Relaxed structures from a DFT study of these cases:
- the F-O pair (F off-centre on a vacant Al site and interstitial O) in Al (Fm-3m); 108-site supercell
- F off-centre on a vacant Al site in Al (Fm-3m); 108-site supercell
- interstitial O in Al (Fm-3m); 108-site supercell

They can include metastable forms, forms that only their symmetry keeps from distorting, and reference structures, such as a clean host or a free molecule. Many lattices were held, and may come from another functional. Learned potentials proposed many of the starting structures, and made any amorphous part.

A supercell with F in place of Al and interstitial O (107 Al, 1 F and 1 O atoms), relaxed in r2SCAN:
109
Lattice="0 0 11.9621 11.9621 0 0 0 11.9621 0" pbc="T T T"
Al 3.996 0.003 0.003
Al 2.023 2.024 0.008
Al 9.974 2.055 0.004
Al 0.003 4.008 0.001
Al 4.011 3.986 0.006
Al 2.003 5.975 0.001
Al 5.972 5.979 0.004
Al 9.965 5.979 0.003
Al 0.002 7.949 0.003
Al 7.957 7.962 0.005
Al 2.021 9.971 0.002
Al 5.934 9.952 0.004
Al 0.091 0.094 0.094
Al 9.934 9.907 0.147
Al 2.023 0.008 2.024
Al 0.02 2.023 2.023
Al 4.006 2.002 2.002
Al 7.988 1.956 1.956
Al 2.014 3.999 2.005
Al 5.984 3.98 1.988
Al 9.972 4.002 2
Al 0.008 5.971 2.004
Al 3.988 5.974 1.993
Al 7.965 5.975 2.004
Al 9.976 7.934 2.038
Al 2.006 7.966 2.003
Al 5.967 7.95 2.008
Al 0.021 9.963 2.042
Al 3.981 9.967 2.003
Al 7.957 9.966 2.039
Al 6.012 11.942 1.959
Al 9.974 0.004 2.055
Al 0.003 0.001 4.008
Al 4.011 0.006 3.986
Al 2.014 2.005 3.999
Al 5.984 1.988 3.98
Al 9.972 2 4.002
Al 0.007 4 4
Al 3.99 3.992 3.992
Al 7.975 3.973 3.973
Al 2.008 5.975 3.992
Al 5.974 5.967 3.99
Al 9.966 5.969 4.007
Al 0.011 7.963 4.006
Al 3.98 7.969 3.991
Al 7.963 7.966 4
Al 2.001 9.968 4.002
Al 5.968 9.963 4.001
Al 9.971 9.964 4.024
Al 7.97 11.96 4.002
Al 2.003 0.001 5.975
Al 5.972 0.004 5.979
Al 9.965 0.003 5.979
Al 0.008 2.004 5.971
Al 3.988 1.993 5.974
Al 7.965 2.004 5.975
Al 2.008 3.992 5.975
Al 5.974 3.99 5.967
Al 9.966 4.007 5.969
Al 0.004 5.975 5.975
Al 3.986 5.972 5.972
Al 7.973 5.971 5.971
Al 2.005 7.963 5.971
Al 5.965 7.964 5.966
Al 9.968 7.976 5.982
Al 0 9.968 5.976
Al 3.982 9.961 5.96
Al 7.965 9.972 5.982
Al 0.002 0.003 7.949
Al 9.976 2.038 7.934
Al 7.956 7.949 7.949
Al 2.015 9.961 7.95
Al 5.938 9.955 7.936
Al 7.957 0.005 7.962
Al 2.006 2.003 7.966
Al 5.967 2.008 7.95
Al 0.011 4.006 7.963
Al 3.98 3.991 7.969
Al 7.963 4 7.966
Al 2.005 5.971 7.963
Al 5.965 5.966 7.964
Al 9.968 5.982 7.976
Al 3.98 7.95 7.95
Al 11.957 7.959 7.959
Al 9.945 9.989 7.969
Al 3.985 11.961 7.969
Al 9.934 0.147 9.907
Al 0.079 9.891 9.891
Al 7.84 9.889 9.889
Al 2.021 0.002 9.971
Al 5.934 0.004 9.952
Al 0.021 2.042 9.963
Al 3.981 2.003 9.967
Al 7.957 2.039 9.966
Al 2.001 4.002 9.968
Al 5.968 4.001 9.963
Al 9.971 4.024 9.964
Al 0 5.976 9.968
Al 3.982 5.96 9.961
Al 7.965 5.982 9.972
Al 2.015 7.95 9.961
Al 5.938 7.936 9.955
Al 9.945 7.969 9.989
Al 3.975 9.956 9.956
O 10.988 10.976 10.976
F 8.663 11.095 11.095
Al 6.012 1.959 11.942
Al 7.97 4.002 11.96
Al 3.985 7.969 11.961

A supercell with F in place of Al and interstitial O (107 Al, 1 F and 1 O atoms), relaxed in r2SCAN:
109
Lattice="0 0 11.9621 11.9621 0 0 0 11.9621 0" pbc="T T T"
Al 2.006 1.997 0.006
Al 9.963 2.051 0.048
Al 0.002 3.996 0.01
Al 4.002 3.973 0.005
Al 7.965 4.01 0.01
Al 2.021 5.96 0.019
Al 5.98 5.983 0.001
Al 9.97 5.979 0.008
Al 0.034 7.927 0.042
Al 4.002 7.97 0.01
Al 2.025 9.959 0.032
Al 3.99 11.958 0.001
Al 0.025 0.008 0.054
Al 10.068 9.882 0.168
Al 9.964 -0.001 2.013
Al 0.012 2.001 2.011
Al 3.993 1.991 1.994
Al 7.977 1.967 1.968
Al 2.003 3.984 1.994
Al 5.976 3.988 1.999
Al 9.966 4.009 2.016
Al 0.023 5.957 2.023
Al 3.999 5.969 1.998
Al 7.974 5.983 1.995
Al 2.025 7.95 2.024
Al 9.993 7.931 2.046
Al 5.98 7.963 1.995
Al 3.995 9.964 2.005
Al 7.983 9.98 1.997
Al 2.005 11.959 2.008
Al 6.017 11.95 1.958
Al 0.051 9.945 2.061
Al 4.008 0.005 3.967
Al 2.013 2.002 3.976
Al 5.98 1.991 3.981
Al 9.97 1.998 3.99
Al 0.01 3.996 3.989
Al 3.989 3.993 3.985
Al 7.97 3.973 3.973
Al 2.008 5.975 3.997
Al 5.977 5.969 3.975
Al 9.969 5.964 3.996
Al 0.013 7.96 4.013
Al 3.985 7.97 3.99
Al 7.965 7.97 3.973
Al 2.007 9.966 4.005
Al 5.97 9.964 3.979
Al 9.971 9.965 3.997
Al 7.974 11.958 3.985
Al 11.96 11.96 3.986
Al 5.951 7.95 5.949
Al 2.013 0.008 5.961
Al 0.019 2.017 5.955
Al 3.999 2.002 5.962
Al 7.969 1.997 5.969
Al 2.012 4.001 5.962
Al 5.981 3.984 5.971
Al 9.973 4.012 5.963
Al 3.977 5.975 5.967
Al 7.956 5.96 5.954
Al 11.96 5.981 5.981
Al 1.991 7.973 5.984
Al 9.956 7.957 5.964
Al 3.97 9.966 5.968
Al 7.942 9.959 5.95
Al 11.951 9.976 5.978
Al 5.967 11.959 5.97
Al 9.961 11.959 5.963
Al 7.921 0.008 7.95
Al 0.05 0.063 7.924
Al 9.981 2.069 7.918
Al 7.933 7.927 7.94
Al 5.914 9.945 7.924
Al 9.856 9.901 7.909
Al 2.02 2.017 7.956
Al 5.964 2.001 7.963
Al 0.014 4.022 7.961
Al 3.986 3.996 7.965
Al 7.964 3.996 7.973
Al 1.993 5.981 7.976
Al 5.952 5.957 7.952
Al 9.962 5.974 7.974
Al 3.962 7.96 7.961
Al 11.944 7.963 7.993
Al 1.997 9.976 7.986
Al 3.989 11.96 7.977
O 10.881 10.986 9.056
Al 5.929 7.931 9.944
Al 7.807 9.882 9.869
Al 5.962 -0.001 9.972
Al 9.963 0.347 9.974
Al 3.984 1.998 9.966
Al 0.056 2.069 9.956
Al 7.927 2.051 9.974
Al 2.012 4.012 9.964
Al 5.959 4.009 9.971
Al 9.969 4.01 9.968
Al 0.001 5.974 9.975
Al 3.978 5.964 9.967
Al 7.966 5.979 9.967
Al 9.95 7.942 9.987
Al 2.01 7.957 9.981
Al 3.978 9.965 9.966
Al 2.012 11.959 9.976
Al 0.065 9.901 10.081
F 9.003 11.013 10.934
Al 6.007 1.967 11.96
Al 7.98 7.978 11.957
Al 5.978 9.98 11.954

A supercell with F in place of Al and interstitial O (107 Al, 1 F and 1 O atoms), relaxed in r2SCAN:
109
Lattice="0 0 11.9621 11.9621 0 0 0 11.9621 0" pbc="T T T"
Al 0.041 0.003 0
Al 0.001 3.994 -0.001
Al 2.009 5.966 -0.001
Al 7.971 7.934 0
Al 0.025 7.95 0.016
Al 3.981 7.974 -0.001
Al 10.055 9.882 0.055
O 9.083 10.854 1.218
Al 2.014 0.003 1.998
Al 0.04 2.021 1.997
Al 3.989 1.996 1.989
Al 7.978 2.001 1.979
Al 2.008 3.993 1.993
Al 5.979 3.986 1.989
Al 9.973 4.002 2
Al 0.01 5.964 2.001
Al 3.982 5.967 1.993
Al 7.972 5.961 1.998
Al 5.954 7.935 1.997
Al 9.979 7.906 2.024
Al 2.01 7.965 2.001
Al 0.069 9.958 2.024
Al 3.973 9.963 2
Al 5.974 11.958 1.979
Al 10.032 0.14 2.053
Al 7.835 9.905 2.053
Al 3.995 0.001 3.978
Al 7.969 0.006 4.042
Al 2.009 1.998 3.992
Al 5.974 2.001 3.995
Al 9.972 2.022 4.018
Al 0.009 4.002 3.999
Al 3.983 3.991 3.995
Al 7.974 3.98 3.978
Al 2.002 5.973 3.998
Al 5.977 5.966 3.992
Al 9.968 5.971 3.998
Al 0.012 7.962 4.005
Al 3.973 7.966 3.999
Al 7.98 7.971 3.992
Al 2.004 9.969 3.998
Al 5.953 9.964 4.018
Al 0.004 11.956 3.992
Al 9.974 9.963 4.053
Al 2.01 0.008 5.976
Al 5.968 0.003 5.983
Al 9.977 0.015 5.994
Al 0.025 2.02 5.974
Al 3.987 1.993 5.977
Al 7.972 2.007 5.983
Al 2.004 3.995 5.98
Al 5.981 3.988 5.977
Al 9.976 4.018 5.981
Al 0.001 5.985 5.988
Al 3.98 5.971 5.98
Al 7.966 5.965 5.976
Al 1.99 7.974 5.988
Al 5.955 7.95 5.974
Al 9.964 7.973 5.994
Al 0.001 9.972 5.994
Al 3.957 9.961 5.981
Al 7.96 9.96 5.994
Al 0.032 0.016 7.949
Al 7.969 0.005 7.947
Al 9.983 2.043 7.931
Al 7.959 7.943 7.949
Al 5.931 9.953 7.931
Al 3.981 0.002 7.975
Al 2.011 2.008 7.963
Al 5.972 2.003 7.957
Al 0.014 4.011 7.958
Al 3.979 3.996 7.964
Al 7.973 3.994 7.975
Al 1.994 5.981 7.967
Al 5.967 5.963 7.963
Al 9.968 5.985 7.975
Al 3.964 7.961 7.958
Al 11.953 7.984 7.979
Al 1.989 9.969 7.975
Al 9.948 9.989 7.973
Al 10.077 0.16 9.876
Al 7.814 9.86 9.876
Al 1.998 0.005 9.963
Al 0.053 2.047 9.951
Al 3.983 1.999 9.966
Al 7.98 2.021 9.963
Al 2.005 4.002 9.968
Al 5.976 3.992 9.966
Al 9.974 4.019 9.96
Al 0.004 5.982 9.964
Al 3.973 5.97 9.968
Al 7.97 5.977 9.963
Al 5.927 7.922 9.951
Al 1.993 7.971 9.964
Al 9.947 7.98 9.978
Al 3.955 9.963 9.96
Al 11.956 9.989 9.978
Al 5.954 11.957 9.963
F 8.885 11.052 10.843
Al 6.031 1.944 11.952
Al 2.003 1.998 11.959
Al 9.973 2.039 11.955
Al 4.003 3.972 11.959
Al 7.978 3.995 11.96
Al 5.976 5.972 11.959
Al 9.972 5.969 11.96
Al 2.006 9.965 11.96
Al 5.935 9.964 11.955
Al 3.98 11.959 11.96

A supercell with F in place of Al and interstitial O (107 Al, 1 F and 1 O atoms), relaxed in r2SCAN with forces of up to 0.15 eV/Å left:
109
Lattice="0 0 11.9621 11.9621 0 0 0 11.9621 0" pbc="T T T"
Al 0 0.005 0
Al 1.992 1.997 0.001
Al 9.955 1.995 0.006
Al 3.998 3.975 0
Al 11.955 3.981 0.001
Al 2 5.975 0.002
Al 9.972 5.979 0.006
Al 0.024 7.95 0.019
Al 1.982 9.968 -0.001
Al 10.068 9.893 0.118
O 6.981 10.925 0.994
Al 1.987 0.004 1.996
Al 10 0.016 2.023
Al 5.983 0.076 1.992
Al 0.01 2.001 1.996
Al 3.986 2.004 1.992
Al 7.996 1.992 1.974
Al 1.999 3.984 1.989
Al 5.982 3.989 1.993
Al 9.974 3.994 1.997
Al 0.01 5.97 2.003
Al 3.995 5.978 1.987
Al 7.981 5.97 1.999
Al 9.995 7.936 2.034
Al 2.008 7.97 1.999
Al 5.983 7.952 1.992
Al 8.057 9.938 2.043
Al 0.045 9.951 2.039
Al 3.97 9.97 1.992
Al 0.001 0.001 3.992
Al 4 0.005 3.975
Al 7.981 0.004 4.018
Al 1.998 1.992 3.984
Al 5.983 2.004 3.989
Al 9.974 2.002 3.998
Al 0.003 3.989 3.989
Al 3.988 3.99 3.986
Al 7.975 3.975 3.977
Al 2 5.983 3.983
Al 5.988 5.978 3.98
Al 9.971 5.974 4.001
Al 0.014 7.963 4.006
Al 3.99 7.976 3.985
Al 7.98 7.973 3.992
Al 2.004 9.973 3.995
Al 5.983 9.97 4.005
Al 9.992 9.961 4.02
Al 1.998 0.005 5.976
Al 5.979 0.004 5.988
Al 9.969 0.003 5.988
Al 0.001 1.997 5.976
Al 3.991 1.992 5.977
Al 7.974 1.997 5.982
Al 1.996 3.985 5.979
Al 5.986 3.984 5.976
Al 9.963 3.994 5.98
Al 3.992 5.983 5.974
Al 7.973 5.975 5.975
Al 11.958 5.988 5.989
Al 1.991 7.982 5.983
Al 5.975 7.97 5.967
Al 9.968 7.977 5.995
Al 3.979 9.973 5.971
Al 7.976 9.968 5.993
Al 11.96 9.973 5.994
Al 5.936 9.951 7.93
Al 0.011 0.018 7.964
Al 3.983 0.001 7.973
Al 7.975 0.005 7.974
Al 1.999 1.997 7.973
Al 5.979 2.001 7.965
Al 9.978 2.029 7.952
Al 0.003 3.999 7.971
Al 3.986 3.989 7.972
Al 7.974 3.981 7.982
Al 1.986 5.988 7.979
Al 5.971 5.97 7.964
Al 9.961 5.987 7.985
Al 3.968 7.963 7.961
Al 7.956 7.95 7.951
Al 11.945 7.993 7.992
Al 1.98 9.973 7.977
Al 9.951 9.988 7.995
Al 5.951 0.016 9.937
Al 10.02 0.12 9.916
Al 5.941 7.936 9.942
Al 7.856 9.893 9.869
Al 3.954 9.961 9.945
Al 1.987 0.003 9.968
Al 0.023 2.029 9.959
Al 3.977 2.002 9.963
Al 7.968 1.995 9.982
Al 1.995 3.994 9.974
Al 5.978 3.994 9.963
Al 9.969 3.998 9.968
Al 3.973 5.974 9.966
Al 7.969 5.979 9.965
Al 11.952 5.987 9.976
Al 1.98 7.977 9.969
Al 9.953 7.99 9.984
Al 11.942 9.988 9.986
F 8.867 11.026 11.07
Al 6.001 1.992 11.941
Al 5.931 9.938 11.88
Al 3.957 0.004 11.956
Al 7.977 3.995 11.96
Al 5.976 5.97 11.956
Al 7.979 7.933 11.958
Al 3.983 7.973 11.957

A supercell with F in place of Al and interstitial O (107 Al, 1 F and 1 O atoms), relaxed in r2SCAN with forces of up to 0.19 eV/Å left:
109
Lattice="0 0 11.9621 11.9621 0 0 0 11.9621 0" pbc="T T T"
Al 0.001 0.003 0.003
Al 0.004 3.994 0.001
Al 1.999 5.976 0.002
Al 9.97 5.988 0.005
Al 0.012 7.963 0.018
Al 3.981 7.971 0.001
Al 7.972 7.974 0.003
Al 1.987 9.967 0.005
Al 10.02 9.917 0.132
O 6.99 0.984 0.984
Al 0.02 2.001 2.001
Al 3.986 1.983 1.983
Al 8.076 1.994 1.994
Al 2.005 3.979 1.986
Al 5.992 3.989 1.983
Al 9.99 4.005 2.001
Al 0.011 5.974 2.002
Al 3.996 5.97 1.986
Al 7.98 5.988 1.997
Al 9.986 7.939 2.033
Al 2.001 7.964 2.002
Al 5.973 7.955 2.001
Al 3.97 9.947 2.001
Al 7.985 9.929 2.032
Al 0.036 9.95 2.033
Al 5.98 11.861 1.994
Al 1.987 11.957 1.997
Al 10.007 11.952 2.032
Al 0.004 0.001 3.994
Al 2.005 1.986 3.979
Al 5.992 1.983 3.989
Al 9.99 2.001 4.005
Al 0.01 3.993 3.993
Al 3.997 3.978 3.978
Al 7.983 3.976 3.976
Al 2 5.975 3.982
Al 5.989 5.97 3.979
Al 9.971 5.979 4.002
Al 0.009 7.965 4.003
Al 3.981 7.965 3.993
Al 7.974 7.971 3.994
Al 5.974 9.947 4.005
Al 1.996 9.966 4.002
Al 9.979 9.958 4.016
Al 3.999 11.954 3.976
Al 7.982 11.955 4.019
Al 1.999 0.002 5.976
Al 9.97 0.005 5.988
Al 0.011 2.002 5.974
Al 3.996 1.986 5.97
Al 7.98 1.997 5.988
Al 2 3.982 5.975
Al 5.989 3.979 5.97
Al 9.971 4.002 5.979
Al 3.993 5.975 5.975
Al 7.973 5.976 5.976
Al 11.957 5.989 5.989
Al 1.986 7.979 5.989
Al 5.972 7.964 5.974
Al 9.96 7.985 5.996
Al 3.973 9.966 5.979
Al 7.97 9.967 5.988
Al 11.952 9.977 5.996
Al 5.978 11.957 5.988
Al 9.986 2.033 7.939
Al 5.941 9.95 7.939
Al 0.012 0.018 7.963
Al 3.981 0.001 7.971
Al 7.972 0.003 7.974
Al 2.001 2.002 7.964
Al 5.973 2.001 7.955
Al 0.009 4.003 7.965
Al 3.981 3.993 7.965
Al 7.974 3.994 7.971
Al 1.986 5.989 7.979
Al 5.972 5.974 7.964
Al 9.96 5.996 7.985
Al 3.971 7.965 7.965
Al 7.957 7.963 7.963
Al 11.938 7.999 7.999
Al 1.979 9.977 7.985
Al 9.942 9.995 8.01
Al 10.02 0.132 9.917
Al 3.97 2.001 9.947
Al 7.985 2.032 9.929
Al 5.974 4.005 9.947
Al 7.842 9.917 9.917
Al 5.943 11.952 9.929
Al 1.987 0.005 9.967
Al 0.036 2.033 9.95
Al 1.996 4.002 9.966
Al 9.979 4.016 9.958
Al 3.973 5.979 9.966
Al 7.97 5.988 9.967
Al 11.952 5.996 9.977
Al 5.941 7.939 9.95
Al 1.979 7.985 9.977
Al 9.942 8.01 9.995
Al 3.959 9.958 9.958
Al 11.927 9.995 9.995
F 8.843 11.093 11.093
Al 5.98 1.994 11.861
Al 1.987 1.997 11.957
Al 10.007 2.032 11.952
Al 3.999 3.976 11.954
Al 7.982 4.019 11.955
Al 5.978 5.988 11.957
Al 5.943 9.929 11.952
Al 3.955 11.955 11.955
